Relaxed structures: amorphous C58H31Si11 at 1.787 g/cm³

A learned potential made each cell by melting and quenching, and DFT then relaxed it at 0 K.

A cell of the glass, at a fixed density (C75H40Si14), relaxed in r2SCAN+rVV10:
129
Lattice="10.7431 0 0 0 10.7431 0 0 0 10.7431" pbc="T T T"
C 9.495 6.1 0.05
H 8.502 6.603 0.043
C 5.305 7.359 0.015
H 10.531 8.974 0.122
C 1.795 7.293 0.206
C 5.035 2.431 0.268
H 0.547 3.081 0.322
H 3.724 5.08 0.322
C 1.568 3.272 0.638
C 9.083 4.742 0.562
H 3.178 10.31 0.644
H 2.771 7.357 0.677
C 7.353 10.585 0.706
C 6.975 9.231 0.827
C 3.941 0.269 0.985
C 4.166 5.461 1.226
C 4.953 6.625 1.209
C 10.226 6.84 1.18
C 0.73 7.319 1.235
Si 7.777 3.136 1.626
C 1.919 3.175 1.934
Si 5.436 3.21 1.866
C 8.799 4.7 1.959
C 7.422 8.55 2.017
H 0.969 7.868 2.149
H 10.343 1.232 2.194
C 4.363 0.092 2.25
H 1.26 0.691 2.32
Si 7.368 0.773 2.256
C 9.324 7.066 2.312
C 3.983 4.676 2.411
C 3.243 3.424 2.499
C 5.486 6.985 2.475
H 3.682 8.785 2.535
C 8.811 8.468 2.584
C 0.494 1.289 2.827
C 8.774 5.854 2.773
C 6.571 7.818 2.754
C 0.976 2.688 3.002
C 5.473 0.74 3.082
C 3.673 9.748 3.063
H 2.611 9.992 3.23
C 9.321 9.505 3.267
C 5.23 2.255 3.444
C 8.494 10.728 3.577
C 3.711 2.637 3.72
C 4.536 5.117 3.706
C 5.277 6.257 3.699
H 10.302 9.418 3.738
H 0.266 0.839 3.795
H 3.099 1.763 3.943
H 9.072 0.736 4.12
C 0.856 3.429 4.132
H 1.385 4.384 4.052
C 8.165 5.752 4.125
C 4.442 9.728 4.333
H 7.721 10.398 4.274
C 5.409 10.644 4.33
Si 6.859 7.072 4.381
C 6.319 2.644 4.514
H 7.021 1.806 4.623
Si 7.605 4.053 4.713
H 8.946 5.941 4.886
Si 3.827 4.01 5.035
H 2.407 5.917 5.028
H 6.057 0.062 5.179
H 4.238 9.051 5.156
C 0.299 3.187 5.467
H 2.233 7.916 5.622
H 8.411 9.486 5.553
H 6.852 4.909 5.85
C 2.647 5.21 5.837
C 6.917 8.07 5.897
Si 9.266 3.066 5.969
Si 5.342 2.715 6.132
C 7.602 9.223 6.227
H 4.181 0.361 6.647
H 0.046 0.781 6.613
C 1.232 3.404 6.626
C 1.467 4.851 6.659
C 2.33 7.73 6.699
C 4.655 1.269 6.994
Si 3.625 6.413 6.969
Si 5.787 7.17 6.951
H 1.122 9.789 7.021
Si 8.389 1.165 7.242
H 2.615 8.664 7.183
H 1.894 1.488 7.314
C 7.469 10.174 7.3
C 1.92 2.565 7.402
C 0.765 5.809 7.422
C 1.088 7.177 7.352
C 10.226 0.88 7.545
Si 6.883 5.118 7.459
C 5.888 3.618 7.609
C 0.477 9.463 7.827
H 10.553 1.796 8.037
Si 9.034 4.28 7.967
C 0.334 8.121 8.085
H 2.557 2.973 8.183
C 4.703 1.602 8.328
C 10.366 10.435 8.389
C 10.547 5.346 8.509
C 5.457 7.954 8.517
C 5.341 2.893 8.649
C 7.009 9.944 8.607
C 3.9 6.136 8.819
C 8.089 1.881 8.95
H 0.332 4.569 9.091
C 10.209 7.723 9.159
C 6.24 8.869 9.183
H 3.714 10.611 9.161
C 4.201 0.813 9.393
C 8.549 3.112 9.368
H 3.394 5.349 9.365
C 10.068 6.406 9.445
C 4.781 7.045 9.412
C 9.543 10.143 9.447
Si 7.912 0.291 9.814
C 5.437 3.265 10.002
C 9.767 8.823 10.088
H 5.94 4.207 10.222
H 1.765 6.397 10.33
H 1.72 8.155 10.27
H 2.302 3.486 10.61
C 6.168 8.511 10.611
H 8.888 8.51 10.649
C 4.391 1.175 10.706
C 8.583 3.561 10.712

A cell of the glass, at a fixed density (C74H40Si14), relaxed in r2SCAN+rVV10:
128
Lattice="10.7108 0 0 0 10.7108 0 0 0 10.7108" pbc="T T T"
C 6.683 4.073 0.118
H 6.584 6.194 0.06
C 8.607 3.146 0.201
Si 3.995 3.423 0.187
C 7.211 5.342 0.302
Si 2.541 5.966 0.447
C 6.708 1.579 0.658
C 9.376 4.301 0.673
C 0.963 5.08 0.73
C 8.518 5.541 0.722
C 9.096 6.876 0.818
C 7.345 2.912 0.887
C 0.376 9.285 0.875
C 0.826 10.646 0.983
H 3.341 2.024 1.191
H 2.439 7.255 1.175
C 5.231 9.571 1.244
H 4.849 7.451 1.32
C 3.634 4.76 1.425
C 5.777 1.285 1.628
H 4.609 5.143 1.758
H 8.571 0.142 1.859
C 9.82 7.391 1.886
C 4.701 8.387 1.85
C 10.558 8.591 1.949
C 5.1 0.103 1.964
H 7.388 3.159 1.956
C 1.036 0.716 2.211
C 0.819 4.974 2.234
H 5.666 2.071 2.374
Si 2.416 1.864 2.492
Si 10.007 3.936 2.47
H 7.651 8.856 2.509
H 0.724 5.942 2.742
C 8.671 0.612 2.846
Si 10.294 1.624 2.802
Si 2.429 4.224 2.81
H 9.681 6.881 2.832
H 7.897 1.392 2.888
H 0.01 9.026 2.936
C 3.99 8.413 3.011
C 4.293 0.119 3.097
H 3.568 7.495 3.414
C 7.612 9.17 3.548
H 8.216 5.237 3.59
C 3.76 9.658 3.647
C 3.706 1.303 3.772
H 4.387 2.146 3.93
C 9.025 4.576 3.924
C 8.261 10.355 3.913
H 6.458 4.07 4.121
H 6.364 7.532 4.13
H 8.548 3.698 4.366
C 6.861 8.44 4.451
H 10.203 6.26 4.704
C 3.078 9.955 4.836
Si 0.074 1.36 4.947
Si 2.826 4.96 5.034
C 9.861 5.265 5.006
C 3.136 0.77 5.117
C 6.314 4.131 5.2
H 0.049 4.688 5.249
C 8.284 0.016 5.286
H 5.919 3.168 5.553
C 1.754 1.256 5.744
H 7.263 4.309 5.704
Si 4.993 5.326 5.704
C 6.597 8.946 5.74
C 2.529 9.062 5.725
C 9.219 0.985 5.801
H 9.294 5.381 5.935
Si 2.894 7.256 6.086
C 4.142 1.15 6.238
C 7.339 10.117 6.166
H 5.023 0.524 6.348
C 4.842 7.156 6.32
H 8.886 7.86 6.331
Si 2.274 3.066 6.447
C 5.609 8.353 6.577
H 10.294 3.214 6.721
C 1.578 0.308 6.924
C 1.911 9.63 6.872
C 3.844 2.204 7.031
C 9.005 1.544 7.081
C 9.048 7.665 7.384
C 9.724 2.685 7.481
H 0.927 6.819 7.532
C 7.233 10.605 7.506
H 4.395 9.758 7.608
H 8.855 6.658 7.748
C 1.901 7.304 7.72
C 5.262 9.112 7.837
H 9.772 9.587 7.804
Si 4.911 5.918 7.876
C 8.073 0.94 7.966
C 1.669 8.772 7.995
C 1.167 0.798 8.123
H 6.368 3.143 8.102
H 0.965 1.846 8.229
C 9.509 8.613 8.208
C 4.268 2.701 8.324
C 6.325 10.016 8.401
H 6.243 6.149 8.492
Si 1.814 4.009 8.559
H 4.866 8.426 8.587
C 5.493 3.174 8.749
C 9.793 3.119 8.804
Si 2.828 6.1 8.859
C 1.185 9.318 9.166
C 1.051 0.01 9.257
C 7.966 1.441 9.285
C 3.141 2.859 9.347
C 0.105 3.981 9.331
H 2.667 1.89 9.509
C 9.758 8.33 9.627
C 8.819 2.532 9.69
H 7.955 7.33 9.753
C 6.32 10.38 9.76
C 5.539 3.729 10.058
C 7.015 0.871 10.176
C 0.432 8.582 10.226
C 8.859 7.586 10.298
H 5.621 8.454 10.266
H 0.842 7.576 10.408
C 0.915 0.632 10.504
H 0.927 1.718 10.542
C 10.699 4.486 10.656
C 5.716 9.46 10.67

A cell of the glass, at a fixed density (C75H40Si14), relaxed in r2SCAN+rVV10:
129
Lattice="10.7431 0 0 0 10.7431 0 0 0 10.7431" pbc="T T T"
C 6.467 0.883 0.082
C 7.563 5.358 0.126
C 9.534 9.095 0.12
C 8.891 7.83 0.237
C 6.629 9.026 0.171
C 6.937 3.971 0.292
Si 3.404 2.735 0.381
C 0.161 9.133 0.393
C 2.348 8.25 0.52
C 1.188 10.288 0.462
Si 5.104 4.258 0.582
C 8.862 5.466 0.604
C 9.65 6.628 0.58
C 0.923 7.907 0.621
C 0.364 6.636 0.799
H 9.317 4.568 0.978
Si 4.854 9.096 0.973
C 1.417 5.435 1.074
C 3.495 7.735 1.099
H 7.285 3.615 1.282
C 10.585 2.825 1.363
H 0.043 1.779 1.63
Si 3.163 6.053 1.642
H 9.608 2.995 1.822
C 1.623 10.672 1.857
C 2.642 2.477 2.095
Si 1.214 3.835 2.18
C 2.287 1.053 2.284
Si 6.009 1.005 2.407
H 6.77 7.77 2.403
C 4.977 10.073 2.644
H 7.136 5.706 2.726
H 1.867 8.627 2.77
H 7.595 9.287 2.753
H 10.011 0.418 2.93
Si 4.787 4.837 2.856
C 1.647 9.666 3.018
Si 4.177 2.552 3.244
C 6.945 8.517 3.178
Si 3.288 10.676 3.342
H 8.399 3.697 3.43
C 6.432 5.509 3.541
C 5.635 9.107 3.674
H 9.972 2.959 3.763
C 10.083 10.468 3.77
H 4.937 8.286 3.908
C 0.47 9.708 3.909
C 1.211 4.445 3.955
H 7.488 8.023 3.983
H 2.218 4.842 4.128
H 0.511 5.272 4.098
C 9.133 3.485 4.213
Si 7.746 0.988 4.573
H 9.487 4.447 4.588
H 5.795 9.619 4.624
C 8.969 10.371 4.645
H 1.022 3.684 4.713
C 3.473 1.379 4.761
C 6.889 5.606 4.761
H 2.391 1.497 4.937
H 1.156 7.979 4.95
C 0.585 8.901 5.147
C 8.539 2.614 5.301
C 8.91 9.293 5.644
H 2.314 10.148 5.664
C 4.237 1.108 5.913
H 10.619 2.215 5.918
H 4.819 3.536 5.902
C 10.065 8.579 5.881
C 5.604 1.574 5.959
C 5.719 2.936 6.015
C 7.354 5.483 6.002
C 6.758 0.676 6.177
C 1.452 9.721 6.172
C 9.61 2.172 6.35
Si 7.374 3.611 6.435
C 7.657 9.048 6.398
H 0.818 10.545 6.526
H 9.475 1.108 6.607
C 6.663 10.013 6.599
H 7.458 1.143 6.887
H 10.08 6.637 6.852
C 7.391 6.452 7.061
C 10.333 7.691 7.064
C 7.227 7.843 7.137
C 1.917 8.773 7.215
C 3.829 0.55 7.279
C 5.572 9.437 7.342
C 4.218 9.814 7.348
H 2.747 0.645 7.411
C 1.034 7.725 7.538
H 0.889 3.145 7.573
C 3.289 8.741 7.594
C 9.561 2.929 7.672
H 9.673 7.96 7.902
C 6.027 8.209 7.878
H 7.177 5.976 8.017
H 5.628 1.405 8.122
C 0.026 3.238 8.241
C 8.161 3.255 8.173
H 4.245 2.436 8.26
C 1.507 6.651 8.258
C 3.772 7.587 8.314
C 4.565 1.39 8.371
H 0.822 5.834 8.484
H 8.233 4.226 8.692
C 2.848 6.563 8.667
C 5.151 7.431 8.674
H 8.526 9.705 9.146
C 3.281 5.463 9.453
H 2.058 9.393 9.512
H 10.458 0.396 9.553
C 0.358 3.506 9.636
H 4.248 9.562 9.585
C 5.539 6.477 9.684
C 9.487 0.646 9.968
C 4.584 5.469 10.001
Si 7.509 2.428 10.076
C 8.649 10.174 10.145
Si 4.59 0.952 10.202
C 9.261 1.915 10.338
Si 1.965 4.375 10.252
C 6.841 6.535 10.41
C 2.408 9.57 10.539
C 3.85 10.044 10.489
C 10.383 2.845 10.595
H 0.948 0.458 10.67
C 7.458 7.789 10.724
C 7.186 10.275 10.672

A cell of the glass, at a fixed density (C75H40Si15), relaxed in r2SCAN+rVV10:
130
Lattice="10.818 0 0 0 10.818 0 0 0 10.818" pbc="T T T"
Si 10.097 7.365 0.026
H 2.818 2.842 0.213
C 7.942 4.718 0.236
Si 1.086 5.823 0.15
C 3.588 6.441 0.306
H 5.636 9.095 0.272
C 5.571 5.004 0.405
C 6.519 8.451 0.4
Si 10.529 1.616 0.566
C 1.711 9.269 0.948
Si 1.755 0.4 0.952
C 10.256 3.497 1.025
H 7.557 10.549 0.963
C 7.965 4.325 1.583
C 3.828 6.75 1.65
Si 10.67 8.952 1.633
H 6.867 1.828 1.822
H 2.205 3.448 1.788
Si 0.983 4.271 1.837
C 5.675 5.116 1.838
C 6.901 8.313 1.843
C 9.113 3.632 1.984
C 7.678 10.641 2.05
C 2.559 8.972 2.139
Si 9.541 0.17 2.169
H 6.755 7.339 2.296
C 3.283 7.829 2.428
H 5.712 0.641 2.456
C 6.76 0.969 2.49
C 6.843 4.531 2.479
C 4.74 5.985 2.461
C 7.375 9.287 2.634
C 2.406 0.524 2.703
C 10.749 7.807 3
C 2.639 10.027 3.147
H 2.813 2.573 3.186
H 4.841 2.904 3.387
H 6.964 1.313 3.502
C 2.807 1.554 3.545
C 0.038 6.732 3.57
C 3.798 7.648 3.739
Si 8.959 3.761 3.82
C 7.151 4.158 3.785
C 4.657 6.537 3.817
C 10.082 0.498 3.909
Si 0.171 4.995 3.902
C 7.622 9.021 4.095
H 7.345 7.98 4.297
H 8.691 9.104 4.328
C 5.065 3.015 4.441
C 3.097 9.811 4.473
H 5.823 10.11 4.663
C 3.328 1.348 4.834
C 6.266 3.611 4.782
C 3.617 8.538 4.789
C 6.839 9.949 5.029
H 7.32 0.108 5.123
C 10.289 0.616 5.123
C 5.274 6.331 5.055
H 0.278 9.217 5.141
H 6.055 5.613 5.18
C 3.312 0.053 5.4
C 4.225 2.367 5.388
C 0.979 4.59 5.522
H 1.27 7.837 5.563
H 1.996 4.928 5.745
H 10.352 7.764 5.823
C 0.4 8.428 5.879
Si 9.34 3.243 5.966
H 6.77 9.513 6.026
C 4.144 8.239 6.055
C 6.574 3.69 6.191
C 4.949 7.103 6.167
C 0.199 3.986 6.435
C 4.398 2.63 6.746
Si 9.849 1.185 6.831
C 7.828 3.973 6.771
C 3.575 10.515 6.794
H 7.828 7.613 7.036
C 5.492 3.513 7.082
H 5.422 6.865 7.113
C 3.84 9.172 7.114
H 2.003 6.59 7.338
C 0.598 8.914 7.256
H 7.642 0.152 7.424
H 1.068 9.884 7.422
H 9.004 9.866 7.576
C 8.676 0.073 7.763
C 3.403 0.578 7.929
C 3.665 1.993 7.864
H 10.642 7.168 8.043
C 7.55 7.814 8.074
H 6.811 8.616 8.115
H 1.134 1.381 8.245
Si 0.131 3.626 8.249
C 7.98 4.288 8.157
C 0.105 1.739 8.345
C 5.573 4.214 8.303
C 0.301 8.12 8.286
C 3.604 8.656 8.413
H 7.136 6.913 8.525
H 3.864 7.615 8.569
H 8.434 8.109 8.637
C 9.269 4.196 8.713
Si 2.18 6.008 8.679
H 7.46 2.124 8.912
C 6.764 4.555 8.929
C 3.441 2.786 9.004
Si 3.955 4.571 9.018
C 2.97 10.799 9.195
C 8.801 0.457 9.254
C 0.914 4.842 9.395
C 2.889 9.349 9.363
H 0.031 0.112 9.628
C 10.23 1.015 9.556
H 6.708 0.752 9.714
C 7.628 1.345 9.654
C 0.485 8.445 9.717
H 0.069 9.447 9.871
H 8.728 10.351 9.851
C 2.989 2.2 10.173
C 2.749 0.846 10.295
Si 9.632 4.722 10.39
C 6.753 4.772 10.377
C 2.424 7.015 10.358
C 1.972 8.533 10.359
H 7.78 1.834 10.622
C 4.386 5.421 10.58
H 7.319 8.881 10.607
H 6.278 7.481 10.783

A cell of the glass, at a fixed density (C75H40Si14), relaxed in r2SCAN+rVV10:
129
Lattice="10.7431 0 0 0 10.7431 0 0 0 10.7431" pbc="T T T"
H 7.149 5.062 0.22
H 5.195 7.722 0.281
C 10.333 9.131 0.251
H 9.068 1.365 0.43
H 7.686 2.805 0.431
C 0.229 7.855 0.43
Si 10.568 3.35 0.463
H 8.501 10.222 0.635
C 10.11 1.497 0.734
C 2.483 2.432 0.689
C 2.162 5.464 0.836
H 2.58 1.365 0.876
C 9.113 9.373 0.918
C 5.071 9.712 0.858
C 4.574 5.394 0.953
C 5.599 8.427 1.002
C 3.296 4.687 1.091
C 3.337 3.282 1.307
H 7.178 1.446 1.429
C 7.361 2.524 1.437
H 4.943 1.013 1.478
C 10.545 6.974 1.474
H 6.397 3.018 1.598
Si 0.523 5.231 1.688
H 4.207 2.871 1.816
C 5.097 0.027 1.917
C 8.719 8.534 1.933
C 6.377 7.865 2.025
C 5.268 5.544 2.119
H 8.683 3.955 2.332
C 9.532 7.456 2.312
H 5.991 0.067 2.538
C 8.375 2.914 2.521
Si 9.919 1.667 2.615
C 6.175 6.556 2.598
H 4.243 10.589 2.591
C 7.469 8.558 2.778
H 4.89 4.915 2.929
H 7.178 9.563 3.069
H 3.089 2.995 3.251
H 8.437 10.565 3.38
C 0.533 4.762 3.505
C 9.234 7.066 3.71
H 0.528 9.227 3.673
C 9.184 0.431 3.88
Si 0.769 2.899 3.93
C 6.741 6.507 3.885
H 1.93 6.486 4.039
C 7.772 7.653 4.023
C 1.78 5.409 4.065
Si 7.709 2.833 4.272
C 2.698 3.152 4.259
Si 9.709 5.355 4.369
H 3.851 1.437 4.526
C 2.779 4.626 4.461
H 0.417 6.915 4.64
C 10.326 7.603 4.744
C 0.29 8.949 4.711
H 6.043 9.703 4.692
C 8.574 1.399 4.941
H 3.7 5.046 4.856
H 3.553 8.66 5.038
C 3.599 2.301 5.152
C 8.314 4.369 5.17
H 1.239 8.798 5.225
Si 6.61 5.175 5.288
C 7.696 8.423 5.349
Si 5.539 2.903 5.361
Si 10.106 10.416 5.366
H 5.018 6.823 5.458
C 6.716 9.571 5.545
H 3.752 10.601 5.553
Si 10.293 1.923 5.692
C 9.624 7.154 6.017
C 3.52 8.177 6.009
Si 7.555 0.46 6.186
C 9.799 5.82 6.152
C 3.068 0.258 6.292
C 4.346 7.116 6.256
C 2.915 1.643 6.353
H 1.948 4.128 6.448
C 8.544 8.082 6.357
H 6.061 9.334 6.399
C 8.935 4.688 6.633
C 6.278 1.771 6.768
C 9.007 10.341 7.03
C 6.661 5.565 7.117
C 2.748 8.718 7.054
C 2.42 10.109 7.122
Si 10.358 3.472 7.337
C 1.587 3.616 7.34
C 2.109 2.19 7.388
C 7.844 5.035 7.618
C 4.459 6.588 7.557
C 8.698 8.933 7.574
H 9.533 0.212 7.771
C 5.834 1.908 8.049
C 5.626 5.907 8.018
H 1.896 4.247 8.18
C 2.529 7.947 8.202
H 9.514 8.55 8.195
H 7.788 8.929 8.194
C 1.656 10.603 8.2
H 5.043 2.634 8.262
C 1.592 1.267 8.393
C 3.448 6.913 8.481
C 8.03 4.888 9.011
C 1.098 9.692 9.149
Si 5.605 10.062 9.143
H 7.386 1.058 9.249
C 1.607 8.367 9.202
C 6.29 1.151 9.255
H 10.636 5.517 9.253
Si 9.734 4.318 9.363
C 5.775 5.67 9.427
C 1.018 1.648 9.645
H 1.866 3.675 9.844
C 3.471 6.402 9.796
C 7.012 5.194 9.894
H 5.973 1.668 10.162
H 3.547 9.146 10.187
C 0.214 10.138 10.158
C 4.657 5.867 10.308
C 1.359 7.536 10.329
C 0.199 0.794 10.414
C 1.47 2.843 10.423
C 4.188 9.986 10.448
H 3.609 0.16 10.538
C 2.295 6.512 10.623

A cell of the glass, at a fixed density (C75H40Si14), relaxed in r2SCAN+rVV10:
129
Lattice="10.7431 0 0 0 10.7431 0 0 0 10.7431" pbc="T T T"
C 2.571 3.712 0.031
C 5.695 10.502 0.245
Si 7.5 8.443 0.326
C 0.757 2.004 0.435
C 3.365 4.884 0.447
H 7.676 2.412 0.522
H 9.804 7.742 0.558
C 1.281 3.389 0.738
H 3.019 8.284 0.778
C 10.276 9.786 0.768
C 6.706 10.014 0.843
C 9.315 8.618 1.012
C 3.204 9.338 1.049
Si 8.209 5.635 1.223
C 5.457 6.546 1.221
H 9.154 2.699 1.446
C 8.054 2.675 1.517
C 6.814 7.047 1.509
C 0.601 1.245 1.577
H 0.601 5.517 1.562
H 2.321 9.671 1.606
C 10.559 0.022 1.696
H 4.076 9.361 1.706
C 3.537 5.079 1.877
H 0.543 7.248 1.871
H 6.446 4.039 1.992
C 7.544 4.065 1.956
C 1.652 3.341 2.214
C 4.614 6.06 2.308
C 0.237 6.272 2.261
Si 7.414 10.667 2.41
C 7.599 1.666 2.531
C 9.486 6.146 2.573
C 2.716 4.13 2.684
H 10.108 10.64 2.681
C 1.031 2.082 2.755
C 6.989 7.706 2.829
Si 8.85 7.98 2.819
H 0.815 6.088 3.172
C 8.13 4.208 3.325
H 2.795 8.692 3.543
C 9.182 5.06 3.574
C 4.874 6.684 3.622
H 3.022 3.968 3.714
C 5.874 7.845 3.686
H 1.057 8.333 3.703
C 7.359 1.989 3.902
H 9.537 8.687 3.921
H 0.482 0.531 3.964
C 0.718 1.595 4.007
C 6.594 10.308 3.977
C 2.017 8.34 4.22
C 7.724 3.278 4.347
C 5.779 9.203 4.411
C 6.605 0.871 4.578
C 4.113 6.119 4.821
Si 2.47 6.678 4.953
H 1.933 9.066 5.04
H 9.878 10.507 4.981
H 4.956 4.089 5.05
Si 9.913 4.391 5.211
C 4.783 9.584 5.346
C 5.589 1.154 5.451
C 4.633 0.179 5.746
Si 0.287 2.271 5.68
C 8.04 3.905 5.673
C 4.745 4.948 5.708
H 8.634 6.804 5.651
H 4.109 8.836 5.747
H 5.465 2.162 5.843
H 8.684 8.707 5.871
C 9.544 10.641 6.008
C 7.334 5.182 6.087
Si 0.629 5.952 6.202
C 6.017 5.484 6.267
H 0.023 7.305 6.322
H 8.02 3.162 6.467
C 8.113 6.401 6.531
C 8.791 9.565 6.519
C 3.61 0.7 6.698
C 9.896 1.058 6.659
Si 2.371 2.221 6.884
C 5.924 6.663 7.14
C 7.116 7.32 7.18
H 8.893 6.173 7.272
H 3.046 7.204 7.279
Si 3.92 4.181 7.381
H 1.037 5.472 7.55
C 8.148 9.565 7.748
C 4.111 0.643 7.911
H 0.657 8.408 7.922
H 7.252 0.726 7.969
H 7.201 3.156 8.147
C 7.384 8.407 8.135
C 9.398 1.137 8.165
C 4.976 6.785 8.264
C 3.501 7.066 8.255
C 8.129 0.218 8.403
C 9.257 2.626 8.629
C 8.104 3.48 8.659
C 3.9 5.658 8.666
H 2.437 9.931 8.714
H 9.928 7.972 8.767
C 0.226 8.267 8.916
C 4.734 0.895 9.044
H 3.121 7.714 9.04
C 10.488 0.66 9.111
Si 2.105 1.482 9.11
Si 4.795 2.804 9.176
C 10.37 3.006 9.322
C 7.993 4.619 9.387
H 7.016 5.098 9.354
H 0.772 7.452 9.402
C 6.82 8.031 9.413
H 7.955 0.184 9.483
C 5.713 7.172 9.502
C 2.217 10.404 9.693
C 0.262 1.796 9.822
H 0.923 5.487 9.759
H 9.236 6.292 9.824
Si 0.408 9.848 9.843
C 3.097 2.826 9.912
H 5.825 3.251 10.139
C 4.598 0.025 10.242
C 4.05 5.6 10.196
Si 10.734 4.488 10.328
C 8.989 5.32 10.279
C 5.089 6.487 10.612
C 3.364 10.176 10.579
